Relaxed point defects in LaRuIn5 (P4/mmm)

Each is one defect in a periodic cell, named by the atoms that it adds and removes. Nearby atoms may have rearranged, and its site needn't be the most stable one. Unless it was free, the lattice is the bulk crystal's, which may come from another functional.

One interstitial H atom (HIn25La5Ru5), relaxed in r2SCAN with the lattice free:
36
Lattice="0 0 7.6945 9.3865 -4.6624 0 4.7483 9.4349 0" pbc="T T T"
In 9.31 -2.363 2.333
In 2.46 4.823 2.334
In 4.714 -2.325 2.38
In 2.37 0.043 2.381
In 7.087 0.046 2.379
In 4.73 2.394 2.379
In 9.433 2.38 2.379
In 7.118 4.737 2.375
In 11.791 4.718 2.373
In 4.814 7.09 2.372
H 10.665 -1.191 3.838
Ru 4.728 0.037 3.838
Ru 9.523 -0.046 3.838
Ru 9.458 4.742 3.838
Ru 4.773 4.752 3.838
Ru 4.749 9.424 3.838
In 9.31 -2.363 5.342
In 4.714 -2.325 5.295
In 2.37 0.043 5.295
In 7.087 0.046 5.296
In 4.73 2.394 5.297
In 9.433 2.38 5.296
In 7.118 4.737 5.3
In 11.791 4.718 5.302
In 2.46 4.823 5.341
In 4.814 7.09 5.303
In 7.041 -2.324 7.685
La 0.025 -0.002 7.685
La 4.734 0.032 7.685
La 9.434 0.042 7.685
In 2.386 2.378 7.685
In 7.094 2.382 7.685
In 11.803 2.42 7.685
La 4.772 4.735 7.685
La 9.449 4.736 7.685
In 7.127 7.101 7.685

One La vacancy (In40La7Ru8), relaxed in r2SCAN:
55
Lattice="0 -9.3998 7.6911 -9.3998 0 7.6911 -18.7995 -18.7995 15.3821" pbc="T T T"
Ru -4.7 -4.7 3.846
Ru 0 -4.7 3.846
Ru -4.7 0 3.846
In -2.345 -4.715 5.311
In -4.715 -2.345 5.311
La -9.4 -9.4 7.691
La -4.71 -9.4 7.691
In -2.235 -7.164 7.691
In -7.04 -7.04 7.691
La -9.4 -4.71 7.691
La -4.7 -4.7 7.691
In -7.164 -2.235 7.691
In -9.4 -11.762 10.098
In -4.684 -11.744 10.071
In -11.762 -9.4 10.098
In -7.037 -9.4 10.098
In -9.4 -7.037 10.098
In -11.744 -4.684 10.071
Ru -14.1 -14.1 11.537
Ru -9.4 -14.1 11.537
Ru -14.1 -9.4 11.537
Ru -9.4 -9.4 11.484
In -11.744 -14.084 13.002
In -7.055 -14.084 13.002
In -14.084 -11.744 13.002
In -14.084 -7.055 13.002
In -9.4 -11.669 13.066
In -11.669 -9.4 13.066
In -7.131 -9.4 13.066
In -9.4 -7.131 13.066
La -14.09 -18.8 15.382
In -16.564 -16.564 15.382
In -11.759 -16.44 15.382
La -18.8 -14.09 15.382
La -14.1 -14.1 15.382
In -16.44 -11.759 15.382
In -11.635 -11.635 15.382
In -18.8 -21.068 17.698
In -21.068 -18.8 17.698
In -16.531 -18.8 17.698
In -18.8 -16.531 17.698
In -14.115 -21.144 17.762
In -14.115 -16.455 17.762
In -21.144 -14.115 17.762
In -16.455 -14.115 17.762
Ru -18.8 -18.8 19.281
In -16.455 -23.515 20.693
In -18.8 -21.162 20.666
In -21.162 -18.8 20.666
In -16.437 -18.8 20.666
In -23.515 -16.455 20.693
In -18.8 -16.437 20.666
In -21.159 -21.159 23.073
In -23.484 -25.855 25.453
In -25.855 -23.484 25.453
